Relaxed surfaces of CaY2O4 (Pnma)

Miller indices refer to the conventional cell with roughly a = 10.0 Å, b = 3.4 Å, c = 11.8 Å. A slab's termination, or an adsorbate's site, needn't be the most stable one. Unless it was free, the lattice is the bulk crystal's, which may come from another functional.

A (001) slab (4 Ca, 16 O and 8 Y atoms), relaxed in r2SCAN with the first 12 atoms held:
28
Lattice="3.3685 0 0 0 9.7822 0 0 0 26.1058" pbc="T T F"
O 2.526 5.62 11.095
Y 0.842 4.055 11.432
Y 2.526 0.707 11.453
Ca 0.842 7.377 11.84
O 2.526 2.752 12.315
O 0.842 9.728 12.594
O 0.842 4.837 13.512
O 2.526 7.643 13.791
Ca 0.842 2.486 14.265
Y 2.526 5.598 14.652
Y 0.842 8.946 14.674
O 2.526 0.729 15.011
O 2.526 0.45 7.822
O 0.842 7.041 8.178
Ca 2.526 2.455 8.665
Y 0.842 9.187 8.659
Y 2.526 5.94 8.909
O 0.842 4.217 9.019
O 0.842 1.505 10.046
O 2.526 8.469 10.307
O 2.526 3.578 15.798
O 0.842 6.396 16.06
O 0.842 9.108 17.087
Y 2.526 1.048 17.197
Y 0.842 4.296 17.447
Ca 2.526 7.346 17.441
O 0.842 2.15 17.928
O 2.526 5.341 18.284

A (001) slab (8 Ca, 32 O and 16 Y atoms), relaxed in r2SCAN with the first 32 atoms held:
56
Lattice="3.3685 0 0 0 9.7822 0 0 0 37.8298" pbc="T T F"
O 2.526 2.752 12.315
O 0.842 9.728 12.594
O 0.842 4.837 13.512
O 2.526 7.643 13.791
Ca 0.842 2.486 14.265
Y 2.526 5.598 14.652
Y 0.842 8.946 14.674
O 2.526 0.729 15.011
O 2.526 3.547 15.786
O 0.842 6.235 16.182
O 0.842 9.054 16.957
Y 2.526 0.836 17.294
Y 0.842 4.184 17.315
Ca 2.526 7.296 17.702
O 0.842 2.139 18.177
O 2.526 4.945 18.456
O 2.526 0.054 19.374
O 0.842 7.03 19.653
Ca 2.526 2.405 20.128
Y 2.526 5.727 20.536
Y 0.842 9.075 20.514
O 0.842 4.162 20.873
O 0.842 1.344 21.648
O 2.526 8.438 22.044
O 2.526 5.62 22.819
Y 2.526 0.707 23.177
Y 0.842 4.055 23.156
Ca 0.842 7.377 23.564
O 2.526 2.752 24.039
O 0.842 9.728 24.318
O 0.842 4.837 25.236
O 2.526 7.643 25.515
O 2.526 0.434 7.802
O 0.842 7.025 8.2
Y 0.842 9.18 8.644
Ca 2.526 2.432 8.665
Y 2.526 5.902 8.907
O 0.842 4.189 9.012
O 0.842 1.48 10.038
O 2.526 8.477 10.31
O 2.526 5.609 11.085
Y 0.842 4.031 11.437
Y 2.526 0.684 11.46
Ca 0.842 7.436 11.788
Ca 0.842 2.545 26.042
Y 2.526 5.575 26.37
Y 0.842 8.923 26.393
O 2.526 0.718 26.745
O 2.526 3.586 27.52
O 0.842 6.371 27.791
O 0.842 9.08 28.818
Y 2.526 1.011 28.923
Y 0.842 4.289 29.186
Ca 2.526 7.324 29.165
O 0.842 2.134 29.629
O 2.526 5.325 30.028
